Relaxed structures: amorphous SiO2/HfO2 with an oxide layer of 50% Dy and 50% Zr

Each slab has the added oxide between SiO2 below and HfO2 above. Learned potentials melted, quenched and relaxed it. DFT then relaxed only its middle, for up to 12 steps.

A slab (Dy4Hf24O110Si24Zr4), relaxed in r2SCAN:
166
Lattice="10.5 0 0 0 10.5 0 0 0 29" pbc="T T F"
O 1.498 8.148 5.038
O 9.318 9.075 5.14
O 4.139 8.991 5.168
O 6.758 9.815 5.407
O 3.448 6.298 5.458
Si 2.994 7.885 5.641
Si 0.307 8.926 5.829
O 0.81 10.486 5.932
Si 5.265 9.789 6.094
Si 8.231 9.89 6.066
O 5.073 0.924 6.268
O 8.931 0.849 6.458
O 4.364 3.748 6.499
O 0.397 2.699 6.71
Si 3.603 5.219 6.719
Si 0.012 1.104 6.821
Si 4.455 2.186 7.105
O 2.082 4.79 7.149
O 2.825 8.132 7.249
O 10.45 8.149 7.247
O 2.952 1.601 7.304
O 5.263 8.869 7.471
O 8.076 9.159 7.499
Si 1.056 3.74 7.819
O 4.382 6.175 7.827
O 8.307 6.559 7.919
Si 4.171 7.804 8.107
Si 9.045 8.014 8.077
O 0.596 0.721 8.319
O 5.297 2.321 8.504
Si 2.056 1.378 8.637
O 6.665 4.502 8.619
O 10.365 4.466 8.626
O 1.782 2.936 9.043
Si 7.59 5.733 9.115
Si 5.92 3.355 9.536
O 9.365 8.35 9.621
O 3.98 8.104 9.661
O 2.768 0.647 9.863
O 6.683 6.765 9.985
Si 10.19 4.482 10.237
O 8.678 5.203 10.268
O 6.931 2.647 10.514
O 4.738 4.05 10.454
O 0.89 5.408 10.805
Si 9.215 8.993 11.104
O 9.938 3.202 11.185
Si 3.841 8.175 11.271
O 9.542 0.027 11.356
Si 2.966 0.657 11.488
Si 6.731 7.401 11.473
O 7.669 8.7 11.566
O 2.682 7.131 11.722
O 3.643 9.699 11.765
O 3.855 1.977 11.899
Si 4.227 3.574 11.936
O 5.231 7.689 11.949
Dy 7.699 3.873 12.011
Si 1.903 5.74 12.022
O 10.223 8.069 12.01
O 1.613 0.709 12.322
O 2.928 4.522 12.312
O 7.375 6.265 12.462
Zr 10.251 1.494 12.566
O 5.385 3.894 13.041
O 8.441 2.279 13.205
O 0.905 6.021 13.328
Si 0.053 7.47 13.448
O 0.777 2.837 13.828
O 8.419 4.706 14.071
Si 7.855 6.218 14.066
O 9.146 7.2 14.251
O 1.071 8.234 14.406
O 9.973 0.472 14.526
O 3.705 6.702 14.928
O 6.575 6.38 14.969
O 4.338 9.556 15.018
O 7.136 1.105 15.085
Zr 8.43 2.928 15.089
Dy 5.045 4.851 15.1
Si 1.187 3.172 15.321
Dy 1.327 10.139 15.549
O 2.422 4.264 15.635
Si 4.12 8.08 15.675
O 6.731 3.566 15.943
Dy 1.604 6.402 15.87
Zr 5.454 0.522 15.981
O 10.3 3.835 15.984
Zr 8.586 10.445 16.017
O 1.65 1.912 16.264
O 4.356 2.177 16.254
O 6.833 9.396 16.303
O 2.633 8.381 16.448
O 10.072 9.042 16.375
O 8.976 1.843 16.871
O 5.063 7.716 16.941
Hf 3.151 3.132 17.542
O 4.798 4.652 17.474
O 0.1 6.569 17.73
O 8.273 4.651 17.794
O 6.377 1.203 17.905
Hf 6.499 3.273 17.944
O 4.557 10.014 17.894
Hf 9.891 3.37 18.027
O 1.317 9.874 17.951
O 2.911 6.383 18.104
O 8.462 9.912 18.085
O 1.324 4.043 18.162
Hf 6.423 8.77 18.166
Hf 10.143 8.509 18.281
Hf 3.121 8.456 18.459
O 8.048 7.548 18.775
O 2.777 1.644 18.855
O 4.835 2.821 19.085
O 10.284 1.792 19.25
O 7.956 2.71 19.289
Hf 4.587 5.711 19.263
Hf 4.726 0.855 19.436
Hf 8.237 5.724 19.441
Hf 1.319 5.809 19.362
O 4.918 7.678 19.36
Hf 8.351 0.799 19.512
O 1.365 7.842 19.455
Hf 1.294 0.539 19.555
O 6.446 4.937 19.811
O 10.001 4.821 19.927
O 6.503 10.119 19.947
O 3.111 9.928 20.045
O 10.015 9.857 20.042
O 3.013 4.801 20.066
O 1.272 0.694 21.661
O 4.757 0.686 21.656
O 8.277 0.688 21.661
O 1.274 5.943 21.656
O 4.774 5.939 21.659
O 8.255 5.942 21.661
O 4.766 3.41 21.843
O 8.262 3.416 21.849
O 1.272 8.666 21.848
O 1.268 3.42 21.859
O 4.771 8.662 21.85
O 8.274 8.666 21.858
Hf 3.02 4.533 22.14
Hf 6.512 4.535 22.144
Hf 10.015 4.531 22.141
Hf 3.021 9.784 22.142
Hf 6.52 9.777 22.14
Hf 10.024 9.785 22.148
Hf 1.268 1.947 23.245
Hf 4.764 1.946 23.237
Hf 8.265 1.949 23.239
Hf 1.272 7.199 23.239
Hf 4.769 7.195 23.243
Hf 8.269 7.195 23.245
O 3.016 0.655 23.617
O 6.515 0.655 23.604
O 10.022 0.657 23.619
O 3.022 5.906 23.611
O 6.515 5.903 23.622
O 10.017 5.906 23.608
O 3.022 3.098 23.668
O 6.512 3.096 23.668
O 10.011 3.096 23.667
O 3.019 8.348 23.669
O 6.519 8.345 23.67
O 10.024 8.345 23.671

A slab (Dy4Hf24O110Si24Zr4), relaxed in r2SCAN:
166
Lattice="10.5 0 0 0 10.5 0 0 0 29" pbc="T T F"
O 9.98 6.447 5.062
O 8.835 9.25 5.082
O 1.002 4.284 5.408
O 8.344 1.584 5.489
Si 9.176 7.733 5.7
O 3.7 4.014 5.825
O 8.813 4.104 5.803
O 4.013 0.08 5.863
O 2.123 1.965 5.928
Si 10.143 5.045 5.902
O 7.734 7.048 5.892
O 5.351 8.254 5.856
Si 8.335 0.041 6.011
O 6.27 3.27 6.074
Si 2.203 3.553 6.234
Si 7.845 2.907 6.324
O 1.362 9.98 6.287
O 5.545 5.747 6.444
O 6.756 10.362 6.351
Si 2.582 0.539 6.516
Si 5.262 9.753 6.48
Si 5.084 4.227 6.642
Si 6.294 7.138 6.573
O 10.095 8.07 6.997
O 9.394 0.018 7.267
Si 0.196 9.522 7.352
O 10.331 5.324 7.504
O 1.98 3.914 7.822
O 7.871 2.614 7.939
O 2.798 0.661 8.115
O 6.611 7.559 8.121
O 4.989 9.603 8.067
O 4.756 4.007 8.211
Si 0.583 4.335 8.551
O 10.26 2.956 8.724
O 4.367 6.706 8.838
O 0.914 9.46 8.801
Si 5.104 8.215 8.932
Si 8.787 2.561 9.266
Si 4.653 5.205 9.331
Si 2.417 10.037 9.257
O 3.411 8.852 9.652
O 0.846 5.05 9.968
O 8.775 1.173 10.162
O 8.326 3.793 10.246
O 6.041 5.162 10.183
O 5.92 8.569 10.3
O 3.472 4.866 10.401
O 2.175 0.479 10.603
Si 7.485 5.032 10.819
O 8.329 6.413 10.919
Si 2.05 5.264 11.008
O 8.811 9.046 11.22
Si 8.992 0.161 11.434
O 1.862 6.762 11.625
Si 5.498 8.576 11.816
Si 8.301 7.679 11.952
Si 1.577 0.277 12.054
O 10.473 0.331 12.058
O 4.24 7.635 12.132
O 1.839 4.231 12.258
O 7.249 4.676 12.434
O 5.143 10.035 12.44
Si 2.701 7.816 12.514
O 6.804 7.94 12.56
O 8.012 0.567 12.678
O 2.09 9.331 12.679
O 5.704 2.428 12.867
O 1.933 1.572 13.056
Si 6.05 3.916 13.309
O 9.076 7.229 13.337
Si 1.517 3.141 13.368
Zr 6.279 0.576 13.592
O 4.789 4.887 13.576
O 10.467 3.336 13.872
O 2.704 7.25 14.072
Dy 8.851 5.053 14.209
O 2.421 3.488 14.711
O 6.996 3.861 14.659
O 6.639 9.398 14.914
Zr 3.513 5.392 15.021
Dy 8.71 8.46 15.3
O 5.68 1.518 15.446
O 0.325 8.895 15.483
Zr 2.124 8.361 15.744
Dy 10.344 2.148 15.793
O 3.77 9.704 15.82
Dy 3.556 1.916 15.921
O 8.444 6.399 15.863
O 8.527 1.07 16.065
O 1.823 6.133 16.13
Hf 7.158 2.6 16.284
O 9.001 3.862 16.301
O 4.664 6.867 16.264
O 1.589 0.977 16.371
O 4.345 4.194 16.401
Zr 5.452 8.822 16.436
O 7.509 9.178 17.426
O 6.725 4.154 17.571
Hf 8.619 5.476 17.692
O 2.447 7.994 17.765
Hf 5.126 5.435 17.856
O 3.2 2.099 18.038
O 10.021 7.062 18.012
O 6.919 1.635 18.096
O 10.144 1.897 18.068
Hf 1.445 6.137 18.09
O 6.816 6.614 18.115
Hf 8.516 0.333 18.266
Hf 1.496 0.861 18.388
O 0.161 4.608 18.362
O 5.069 9.08 18.466
O 10.437 9.92 18.468
O 3.054 5.071 18.667
Hf 6.772 8.172 19.44
O 8.37 4.319 19.485
Hf 3.347 8.447 19.532
Hf 6.733 3.028 19.575
Hf 3.48 3.227 19.646
Hf 10.035 3.183 19.634
O 5.208 4.38 19.598
Hf 10.029 8.304 19.625
O 2.498 10.161 19.56
O 8.28 9.573 19.812
O 1.474 2.277 19.999
O 1.446 7.272 20
O 8.513 1.799 20.08
O 4.993 1.951 20.136
O 8.47 7.087 20.116
O 4.983 7.204 20.092
O 3.231 3.091 21.726
O 6.735 3.096 21.728
O 10.232 3.092 21.722
O 3.246 8.345 21.733
O 6.741 8.347 21.738
O 10.237 8.342 21.735
O 3.237 0.569 21.923
O 6.737 0.572 21.929
O 10.237 0.568 21.917
O 3.237 5.822 21.92
O 6.737 5.822 21.928
O 10.237 5.821 21.921
Hf 1.486 1.686 22.207
Hf 4.986 1.687 22.214
Hf 8.488 1.687 22.21
Hf 1.488 6.937 22.215
Hf 4.989 6.939 22.22
Hf 8.489 6.941 22.22
Hf 3.233 4.351 23.307
Hf 6.735 4.352 23.312
Hf 10.235 4.351 23.305
Hf 3.238 9.603 23.314
Hf 6.739 9.604 23.319
Hf 10.239 9.605 23.313
O 1.485 0.255 23.738
O 4.985 0.254 23.743
O 8.492 0.256 23.74
O 1.484 3.062 23.676
O 4.984 3.062 23.681
O 8.486 3.063 23.679
O 1.486 5.501 23.736
O 4.983 5.501 23.743
O 8.488 5.502 23.74
O 1.49 8.313 23.684
O 4.989 8.315 23.689
O 8.489 8.314 23.692

A slab (Dy4Hf24O110Si24Zr4), relaxed in r2SCAN:
166
Lattice="10.5 0 0 0 10.5 0 0 0 29" pbc="T T F"
O 6.786 10.088 5.154
O 4.285 0.281 5.348
O 1.712 0.873 5.283
O 9.535 0.22 5.359
O 4.627 8.132 5.414
O 7.779 2.079 5.714
O 3.583 2.873 5.706
O 4.343 5.45 5.661
O 2.183 6.984 5.729
Si 5.308 9.598 5.765
Si 8.001 0.454 5.892
Si 3.167 1.306 5.915
O 9.868 6.897 6.038
Si 0.483 0.132 6.094
Si 3.774 6.914 6.125
O 8.024 4.979 6.305
O 0.832 9.074 6.368
Si 4.42 4.039 6.489
Si 0.841 7.464 6.517
Si 7.532 3.424 6.637
O 5.934 3.531 6.696
Si 8.569 6.41 6.928
O 7.524 7.674 7.17
O 5.565 9.463 7.362
O 7.997 10.326 7.421
O 0.487 0.898 7.541
O 3.092 1.121 7.52
O 3.866 6.94 7.77
Si 7.041 9.083 7.923
O 8.294 2.97 7.989
O 3.903 4.361 8.003
O 1.005 6.893 8.041
O 9.058 6.115 8.438
Si 1.804 0.98 8.486
Si 3.947 5.738 8.876
Si 10.47 6.382 9.204
O 1.706 2.294 9.425
Si 8.008 2.313 9.456
O 7.215 9.188 9.515
O 1.956 10.199 9.512
O 5.383 5.896 9.614
O 6.418 2.013 9.732
O 8.794 0.89 9.775
O 0.189 4.955 9.948
O 2.803 5.837 9.985
O 10.467 7.48 10.393
O 8.49 3.447 10.509
Si 8.035 10.157 10.562
O 4.834 0.063 10.849
Si 1.761 2.539 11.027
Si 5.862 1.318 11.127
Si 9.82 4.154 11.061
Si 2.067 10.143 11.129
Si 5.594 6.312 11.165
O 5.455 7.922 11.324
O 2.813 3.662 11.467
Si 2.933 5.276 11.516
O 8.801 9.098 11.476
O 0.295 2.965 11.557
O 6.998 5.706 11.618
O 7.144 0.443 11.659
O 2.217 1.143 11.716
Si 10.169 8.323 11.737
O 3.098 9.09 11.831
Si 4.735 9.274 11.865
O 0.725 9.587 11.861
O 4.422 5.62 12.05
O 5.362 2.316 12.233
O 9.404 5.178 12.289
O 1.816 5.975 12.383
Si 7.898 5.542 12.962
O 10.295 7.692 13.214
O 5.229 9.488 13.377
O 7.651 6.938 13.737
O 7.533 4.201 13.822
Zr 0.775 5.579 14.053
Dy 5.899 2.72 14.246
O 0.366 3.596 14.2
Dy 1.386 9.136 14.254
Hf 6.241 8.215 14.617
O 2.243 0.532 14.904
O 9.473 5.505 15.036
O 4.926 6.734 14.961
O 7.987 9.38 14.955
O 7.689 1.863 15.162
O 2.44 4.894 15.159
Zr 9.061 3.5 15.267
O 1.124 7.14 15.343
O 3.117 8.593 15.374
Dy 1.803 2.594 15.477
Dy 9.193 7.574 15.574
O 4.404 1.766 15.662
O 10.245 1.875 15.859
O 5.39 4.045 15.984
Hf 3.217 6.584 15.966
Hf 8.792 0.418 16.119
O 10.466 9.477 16.092
Zr 3.76 10.349 16.149
O 5.501 9.259 16.286
O 7.118 7.194 16.375
O 8.23 4.248 17.042
Hf 6.412 5.34 17.097
Hf 4.707 2.74 17.455
O 2.738 3.173 17.622
O 7.906 9.714 17.636
O 4.508 6.166 17.672
O 2.454 10.123 17.697
O 2.246 7.198 17.794
Zr 0.86 8.74 17.841
O 8.749 1.471 17.893
Hf 6.394 8.475 17.945
O 9.805 7.306 17.961
O 4.7 0.841 18.16
O 6.16 3.7 18.458
O 6.844 6.65 18.718
Hf 8.341 3.252 18.942
O 10.395 3.458 18.932
O 4.754 8.669 19.128
O 10.483 9.889 19.143
Hf 3.477 6.943 19.336
Hf 8.666 0.02 19.393
Hf 1.735 3.39 19.372
Hf 8.653 6.858 19.514
Hf 3.474 10.354 19.46
O 2.44 5.208 19.909
O 2.35 8.619 19.937
O 7.729 8.692 19.917
O 2.39 1.566 19.955
O 7.663 1.669 20.046
O 8.191 5.019 19.972
O 3.713 3.392 21.611
O 8.964 3.388 21.608
O 3.714 6.891 21.61
O 8.963 6.887 21.608
O 3.713 10.389 21.61
O 8.962 10.386 21.609
O 1.185 3.388 21.807
O 6.435 3.387 21.805
O 1.185 6.89 21.805
O 6.434 6.887 21.804
O 1.185 10.39 21.806
O 6.434 10.388 21.804
Hf 2.297 1.639 22.095
Hf 7.547 1.638 22.09
Hf 2.298 5.141 22.094
Hf 7.548 5.138 22.091
Hf 2.299 8.64 22.093
Hf 7.547 8.638 22.091
Hf 4.962 3.388 23.196
Hf 10.21 3.387 23.194
Hf 4.961 6.887 23.194
Hf 10.21 6.887 23.194
Hf 4.962 10.387 23.195
Hf 10.211 10.387 23.195
O 0.856 1.637 23.618
O 3.664 1.641 23.569
O 6.106 1.637 23.617
O 8.913 1.64 23.566
O 0.854 5.138 23.616
O 3.664 5.144 23.57
O 6.106 5.137 23.616
O 8.914 5.139 23.567
O 0.856 8.638 23.618
O 3.664 8.64 23.569
O 6.107 8.637 23.614
O 8.914 8.638 23.566

A slab (Dy4Hf24O110Si24Zr4), relaxed in r2SCAN:
166
Lattice="10.5 0 0 0 10.5 0 0 0 29" pbc="T T F"
O 10.209 9.089 5.187
O 7.659 10.104 5.178
O 9.969 1.146 5.275
O 5.818 1.536 5.292
O 5.078 9.391 5.252
O 4.571 6.675 5.369
O 2.568 8.235 5.388
O 1.618 2.688 5.538
O 4.926 4.071 5.739
Si 9.177 10.267 5.708
Si 6.171 0 5.753
O 2.42 5.132 5.779
Si 4.148 8.184 5.842
O 7.561 3.459 5.927
Si 1.2 8.951 5.902
O 1.77 10.483 5.913
Si 0.911 1.338 6.044
Si 6.017 2.934 6.132
Si 4.015 5.354 6.157
Si 1.333 4.062 6.372
O 10.188 4.301 6.379
Si 8.727 3.839 7.016
O 0.701 8.116 7.206
O 9.097 10.41 7.348
O 6.209 0.022 7.383
O 4.386 8.223 7.465
O 0.667 1.459 7.644
O 5.759 2.565 7.702
O 4.184 5.686 7.766
O 1.819 3.884 7.894
O 8.077 5.046 7.877
O 8.884 2.545 7.99
Si 9.695 1.157 8.234
Si 5.887 1.155 8.493
Si 4.749 7.035 8.525
O 6.361 6.863 8.735
Si 0.97 7.788 8.741
Si 7.189 5.531 9.135
O 1.455 6.219 9.061
O 4.486 0.709 9.162
Si 1.986 4.663 9.31
O 2.025 8.791 9.44
O 7.145 1.046 9.51
O 10.072 8.068 9.539
O 6.14 4.429 9.66
O 9.896 0.832 9.777
O 3.485 4.501 9.913
O 4.154 7.481 9.987
O 8.186 5.925 10.331
O 1.136 3.849 10.462
Si 4.881 4.026 10.6
Si 4.194 0.984 10.739
Si 3.016 8.467 10.692
O 7.946 9.223 10.684
Si 7.286 0.223 10.892
O 4.983 2.455 10.912
Si 9.443 8.597 10.919
O 2.681 1.649 11.014
O 3.625 9.891 11.267
Si 9.908 0.788 11.385
O 5.792 0.214 11.483
Si 1.631 2.739 11.57
O 10.328 9.737 11.703
O 8.359 0.98 11.87
Si 8.3 6.129 11.917
O 5.014 4.795 12
O 9.467 7.351 12.011
O 2.385 7.789 12.012
O 0.32 1.898 12.053
O 8.874 4.826 12.64
O 6.955 6.693 12.643
O 2.17 3.462 12.907
Dy 4.982 9.589 13.19
Dy 0.997 6.987 13.543
Hf 5.04 5.87 13.59
O 7.215 9.468 13.808
O 2.985 5.75 13.886
O 7.523 2.622 14.112
O 5.095 0.781 14.289
Si 2.231 4.329 14.279
O 5.196 7.719 14.313
Hf 8.17 4.374 14.472
O 0.726 4.879 14.669
O 9.062 6.57 14.692
Hf 7.293 7.678 14.685
Zr 7.498 0.789 14.794
O 6.446 5.307 14.857
O 3.062 3.622 15.432
O 9.331 0.677 15.687
O 1.07 7.432 15.658
O 2.125 0.764 15.867
Dy 4.037 1.737 15.934
Hf 10.247 5.981 16.268
O 8.876 4.333 16.36
O 6.508 0.991 16.45
O 7.597 8.207 16.454
Zr 0.488 0.863 16.862
O 4.102 2.896 17.822
Dy 2.286 7.711 17.795
O 1.216 2.667 17.897
O 1.06 5.798 17.875
O 3.681 5.946 17.906
O 9.091 6.423 17.907
O 0.947 9.616 17.866
O 6.493 6.163 18.125
Hf 7.486 0.822 18.194
O 6.739 2.792 18.218
O 6.272 9.579 18.215
O 9.31 1.772 18.325
Zr 2.675 4.234 18.298
Zr 7.702 4.53 18.273
Hf 7.667 7.997 18.479
O 8.798 9.774 18.565
O 3.915 8.081 19.254
O 4.066 0.884 19.532
Hf 5.015 6.162 19.528
Hf 0.063 2.647 19.574
Hf 5.142 2.637 19.57
O 9.233 4.339 19.558
Hf 10.349 6.105 19.617
Hf 10.456 9.444 19.633
Hf 4.997 9.685 19.702
O 3.93 4.341 19.898
O 1.219 7.762 19.873
O 1.264 4.363 20.035
O 9.176 7.755 19.965
O 0.803 0.807 20.103
O 6.601 0.932 20.064
O 6.457 4.486 20.059
O 6.368 7.819 20.122
O 0.025 2.605 21.727
O 5.275 2.608 21.731
O 0.03 6.108 21.73
O 5.278 6.106 21.73
O 0.028 9.61 21.73
O 5.278 9.609 21.732
O 2.553 2.607 21.929
O 7.804 2.606 21.927
O 2.557 6.106 21.928
O 7.806 6.107 21.925
O 2.556 9.607 21.928
O 7.805 9.607 21.934
Hf 1.442 0.856 22.213
Hf 6.693 0.857 22.217
Hf 1.443 4.357 22.214
Hf 6.692 4.357 22.214
Hf 1.445 7.857 22.214
Hf 6.694 7.856 22.216
Hf 4.028 2.606 23.319
Hf 9.28 2.605 23.315
Hf 4.03 6.105 23.317
Hf 9.279 6.105 23.315
Hf 4.03 9.607 23.317
Hf 9.282 9.606 23.318
O 0.078 0.858 23.687
O 2.885 0.857 23.74
O 5.326 0.858 23.689
O 8.136 0.858 23.742
O 0.075 4.356 23.685
O 2.883 4.357 23.743
O 5.325 4.356 23.688
O 8.134 4.357 23.738
O 0.077 7.858 23.686
O 2.886 7.857 23.739
O 5.327 7.855 23.688
O 8.136 7.854 23.742

A slab (Dy4Hf24O110Si24Zr4), relaxed in r2SCAN:
166
Lattice="10.5 0 0 0 10.5 0 0 0 30" pbc="T T F"
O 7.376 3.233 5.339
O 6.539 0.26 5.747
Si 7.037 1.801 6.125
O 9.09 5.178 6.24
O 6.461 5.6 6.293
Si 7.638 4.477 6.38
O 8.537 1.467 6.652
O 10.352 9.984 6.709
O 4.227 7.091 6.753
O 6.605 8.215 6.812
O 0.634 2.072 6.933
O 5.668 2.308 6.864
O 10.481 7.232 6.968
Si 6.073 9.755 6.964
Si 5.798 6.813 7.122
O 4.453 9.65 7.101
Si 9.944 0.983 7.239
O 2.06 8.692 7.234
O 3.15 3.108 7.33
O 0.946 4.693 7.341
Si 10.15 5.696 7.365
Si 0.469 8.68 7.485
Si 3.575 8.362 7.571
Si 1.544 3.213 7.67
O 7.687 3.846 7.878
Si 4.573 2.698 7.99
O 6.627 10.364 8.38
O 5.784 6.479 8.73
O 9.738 0.863 8.839
O 4.537 1.378 8.946
O 5.279 3.87 8.905
O 9.519 5.755 8.858
O 0.088 8.867 9.067
O 3.736 7.984 9.16
O 1.504 2.949 9.258
Si 6.876 3.673 9.263
Si 5.978 0.838 9.511
O 6.951 2.123 9.807
Si 10.485 10.302 9.789
Si 4.677 6.876 9.915
O 1.443 0.417 10.143
O 7.479 4.767 10.279
Si 8.908 5.561 10.345
O 3.685 5.657 10.405
Si 1.667 1.972 10.55
O 5.677 10.313 10.686
O 9.566 10.124 11.067
O 9.838 4.623 11.239
O 8.825 6.97 11.155
O 3.061 2.12 11.329
O 5.289 7.408 11.361
O 0.528 2.387 11.625
Si 3.257 5.253 11.927
O 1.766 4.672 12.116
Si 0.35 3.892 12.222
Si 5.296 10.381 12.237
O 4.272 4.095 12.496
O 5.191 1.475 12.56
Si 3.936 2.498 12.642
O 4.06 9.344 12.584
Si 9.523 10.223 12.637
O 3.32 6.619 12.826
Si 8.879 7.242 12.761
Si 4.499 7.764 12.798
O 6.52 9.8 13.072
O 8.668 0.976 13.201
O 8.859 8.838 13.162
O 0.479 10.34 13.37
O 7.586 6.586 13.453
O 10.215 6.726 13.531
O 10.267 3.688 13.722
O 3.336 2.214 14.102
O 5.07 7.64 14.343
Zr 7.248 0.043 14.716
Hf 9.55 2.166 14.764
Si 0.423 10.339 15.007
O 7.587 2.098 15.213
O 5.248 0.251 15.319
Zr 6.908 6.799 15.286
O 9.36 0.083 15.497
O 0.998 1.304 15.475
Zr 0.093 6.821 15.492
O 0.896 8.874 15.484
O 5.931 5.04 15.651
O 6.937 8.864 15.82
Hf 3.736 1.578 15.934
O 1.449 5.447 15.915
O 8.757 6.297 16.101
Hf 4.828 8.993 16.345
Dy 3.889 5.556 16.369
O 9.662 3.006 16.632
O 3.007 3.389 16.608
O 3.218 7.682 16.585
O 3.044 10.3 16.588
Dy 7.126 3.548 16.738
Zr 1.059 3.719 17.023
O 5.603 7.153 17.087
O 5.366 2.081 17.168
Hf 1.796 8.841 17.421
O 0.201 7.52 17.533
O 4.963 9.861 18.303
O 7.658 2.395 18.521
O 0.345 5.036 18.456
O 4.555 5.024 18.455
O 7.703 5.174 18.476
O 0.646 10.214 18.46
Dy 9.681 1.366 18.626
O 7.874 10.418 18.677
Hf 6.133 1.07 18.773
O 1.235 2.677 18.75
Hf 9.429 6.531 18.813
Hf 6.043 6.454 18.903
O 7.669 7.649 19.122
O 2.438 8.43 19.332
O 5.436 2.481 20.047
O 5.049 7.59 20.142
O 9.886 8.028 20.132
Dy 7.783 3.774 20.222
Hf 0.643 4.002 20.211
Hf 4.354 4.111 20.24
Hf 4.223 9.303 20.182
Hf 8.035 9.257 20.244
O 9.655 2.688 20.34
Hf 0.88 9.421 20.29
O 9.54 5.34 20.643
O 9.61 0.02 20.729
O 2.511 4.802 20.698
O 5.984 5.18 20.715
O 6.087 10.325 20.654
O 2.586 10.489 20.822
O 0.8 4.032 22.405
O 4.294 4.033 22.404
O 7.797 4.037 22.399
O 0.794 9.283 22.402
O 4.303 9.284 22.4
O 7.793 9.285 22.403
O 0.796 1.308 22.602
O 4.299 1.308 22.596
O 7.797 1.313 22.587
O 0.799 6.558 22.598
O 4.297 6.56 22.594
O 7.796 6.561 22.595
Hf 2.546 0.196 22.885
Hf 6.049 0.193 22.885
Hf 9.544 0.196 22.886
Hf 2.548 5.443 22.89
Hf 6.046 5.445 22.885
Hf 9.547 5.447 22.885
Hf 0.797 2.781 23.99
Hf 4.299 2.778 23.987
Hf 7.797 2.779 23.982
Hf 0.797 8.029 23.985
Hf 4.298 8.029 23.985
Hf 7.796 8.03 23.986
O 2.549 1.63 24.413
O 6.051 1.629 24.41
O 9.542 1.632 24.413
O 2.546 4.071 24.364
O 6.045 4.07 24.355
O 9.545 4.073 24.357
O 2.549 6.882 24.413
O 6.045 6.879 24.412
O 9.547 6.881 24.411
O 2.547 9.322 24.354
O 6.046 9.322 24.361
O 9.542 9.323 24.358
